Relaxed structures from a DFT study of one impact of a neutral 25 eV Ar atom on Mo(110), with half a layer of O in threefold hollows (2×1); incident along the normal, on a line that passes 0.72 Å from O 1.1 Å above the top and 0.97 Å from Mo 0.1 Å below the top

They can include metastable forms, forms that only their symmetry keeps from distorting, and reference structures, such as a clean host or a free molecule. Many lattices were held, and may come from another functional. Learned potentials proposed many of the starting structures, and made any amorphous part.

A slab (130 Mo and 13 O atoms), relaxed in r2SCAN with the first 26 atoms held:
143
Lattice="-9.076 10.2683 0 -6.3532 -12.8354 0 0 0 24" pbc="T T F"
Mo -9.076 -8.985 2
Mo -6.353 -8.985 2
Mo -9.984 -6.418 2
Mo -7.261 -6.418 2
Mo -4.538 -6.418 2
Mo -13.614 -3.851 2
Mo -10.891 -3.851 2
Mo -8.168 -3.851 2
Mo -5.446 -3.851 2
Mo -2.723 -3.851 2
Mo -14.522 -1.284 2
Mo -11.799 -1.284 2
Mo -9.076 -1.284 2
Mo -6.353 -1.284 2
Mo -3.63 -1.284 2
Mo -0.908 -1.284 2
Mo -12.706 1.284 2
Mo -9.984 1.284 2
Mo -7.261 1.283 2
Mo -4.538 1.283 2
Mo -1.815 1.283 2
Mo -10.891 3.851 2
Mo -8.168 3.851 2
Mo -5.446 3.851 2
Mo -9.076 6.418 2
Mo -6.353 6.418 2
Mo -6.352 -12.831 4.116
Mo -7.26 -10.264 4.115
Mo -8.167 -7.697 4.116
Mo -5.443 -7.703 4.121
Mo -11.796 -5.136 4.121
Mo -9.075 -5.13 4.116
Mo -6.35 -5.136 4.122
Mo -3.629 -5.13 4.116
Mo -12.704 -2.569 4.121
Mo -9.983 -2.563 4.116
Mo -7.258 -2.569 4.121
Mo -4.537 -2.563 4.116
Mo -1.812 -2.569 4.121
Mo -13.611 -0.002 4.121
Mo -10.89 0.004 4.116
Mo -8.166 -0.001 4.121
Mo -5.444 0.004 4.115
Mo -2.72 -0.002 4.121
Mo -11.798 2.571 4.116
Mo -9.073 2.566 4.121
Mo -6.352 2.571 4.115
Mo -3.628 2.565 4.121
Mo -9.981 5.132 4.121
Mo -7.26 5.138 4.116
Mo -4.535 5.133 4.122
Mo -8.167 7.705 4.115
Mo -9.075 -8.993 6.37
Mo -6.361 -8.973 6.364
Mo -9.982 -6.426 6.37
Mo -7.269 -6.406 6.364
Mo -4.537 -6.426 6.37
Mo -10.89 -3.859 6.37
Mo -5.444 -3.859 6.37
Mo -13.622 -3.839 6.364
Mo -8.176 -3.839 6.364
Mo -2.731 -3.839 6.364
Mo -14.529 -1.272 6.364
Mo -11.798 -1.292 6.37
Mo -9.084 -1.272 6.364
Mo -6.352 -1.292 6.37
Mo -3.638 -1.272 6.364
Mo -0.906 -1.292 6.37
Mo -12.705 1.275 6.37
Mo -9.991 1.295 6.364
Mo -7.26 1.275 6.37
Mo -4.546 1.295 6.364
Mo -1.814 1.275 6.37
Mo -8.167 3.842 6.37
Mo -10.899 3.862 6.364
Mo -5.453 3.862 6.364
Mo -9.075 6.409 6.37
Mo -6.361 6.429 6.364
Mo -7.271 -10.259 8.637
Mo -8.179 -7.692 8.637
Mo -5.469 -7.681 8.587
Mo -11.823 -5.115 8.588
Mo -9.086 -5.125 8.637
Mo -6.377 -5.115 8.587
Mo -3.641 -5.125 8.637
Mo -9.994 -2.558 8.637
Mo -4.548 -2.558 8.636
Mo -12.73 -2.548 8.587
Mo -7.285 -2.548 8.587
Mo -1.839 -2.548 8.587
Mo -13.638 0.02 8.587
Mo -10.902 0.009 8.637
Mo -8.192 0.019 8.587
Mo -5.456 0.009 8.637
Mo -2.747 0.02 8.587
Mo -0.01 0.009 8.636
Mo -11.809 2.576 8.637
Mo -9.1 2.586 8.587
Mo -6.364 2.576 8.637
Mo -3.654 2.587 8.587
Mo -7.271 5.143 8.637
Mo -10.008 5.154 8.587
Mo -4.562 5.153 8.587
Mo -8.179 7.71 8.637
Mo -9.183 -8.912 10.777
Mo -10.091 -6.346 10.777
Mo -4.645 -6.344 10.777
Mo -10.998 -3.777 10.777
Mo -5.553 -3.778 10.777
Mo -11.906 -1.211 10.777
Mo -6.46 -1.209 10.777
Mo -1.015 -1.211 10.776
Mo -12.814 1.357 10.777
Mo -7.368 1.356 10.777
Mo -1.922 1.357 10.777
Mo -8.276 3.923 10.777
Mo -9.183 6.491 10.777
Mo -6.328 -9.017 10.856
Mo -7.236 -6.45 10.856
Mo -13.589 -3.883 10.856
Mo -8.143 -3.883 10.856
Mo -2.698 -3.883 10.856
Mo -14.497 -1.317 10.856
Mo -9.051 -1.316 10.856
Mo -3.605 -1.316 10.856
Mo -9.959 1.25 10.856
Mo -4.512 1.251 10.855
Mo -10.866 3.818 10.856
Mo -5.421 3.817 10.856
Mo -6.328 6.385 10.856
O -6.861 -10.639 11.972
O -7.769 -8.073 11.972
O -8.678 -5.506 11.972
O -3.231 -5.505 11.972
O -15.032 -2.94 11.972
O -9.583 -2.938 11.972
O -4.141 -2.939 11.972
O -10.494 -0.373 11.972
O -5.044 -0.37 11.972
O -11.4 2.196 11.972
O -5.955 2.194 11.972
O -6.862 4.762 11.972
O -7.768 7.33 11.973
